Relaxed point defects in WPt2 (Immm)

Each is one defect in a periodic cell, named by the atoms that it adds and removes. Nearby atoms may have rearranged, and its site needn't be the most stable one. Unless it was free, the lattice is the bulk crystal's, which may come from another functional.

One W vacancy (Pt32W15), relaxed in PBEsol:
47
Lattice="-5.5216 7.8725 0 -5.5216 -7.8725 0 5.5216 0 8.263" pbc="T T T"
W -5.522 -3.981 0
W -2.761 -3.936 0
W -8.323 0 0
W -5.522 0 0
W -2.721 0 0
W -2.761 3.936 0
W -5.522 3.981 0
Pt -4.144 -5.914 1.348
Pt -6.906 -1.972 1.349
Pt -4.138 -1.972 1.349
Pt -1.377 -1.958 1.348
Pt -6.906 1.972 1.349
Pt -4.138 1.972 1.349
Pt -1.377 1.958 1.348
Pt -4.144 5.914 1.348
Pt -5.522 -3.95 2.781
Pt -2.761 -3.936 2.781
Pt -8.298 0 2.774
Pt -5.522 0 2.766
Pt -2.745 0 2.774
Pt 0 0 2.816
Pt -2.761 3.936 2.781
Pt -5.522 3.95 2.781
W -6.891 -1.967 4.139
W -4.153 -1.967 4.139
W -1.369 -1.967 4.124
W 1.369 -1.967 4.124
W -6.891 1.967 4.139
W -4.153 1.967 4.139
W -1.369 1.967 4.124
W 1.369 1.967 4.124
Pt -5.522 0 5.447
Pt 0 -3.95 5.482
Pt -2.761 -3.936 5.482
Pt -2.777 0 5.489
Pt 0 0 5.497
Pt 2.777 0 5.489
Pt -2.761 3.936 5.482
Pt 0 3.95 5.482
Pt -1.377 -5.914 6.915
Pt -4.144 -1.958 6.915
Pt -1.384 -1.972 6.914
Pt 1.384 -1.972 6.914
Pt -4.144 1.958 6.915
Pt -1.384 1.972 6.914
Pt 1.384 1.972 6.914
Pt -1.377 5.914 6.915
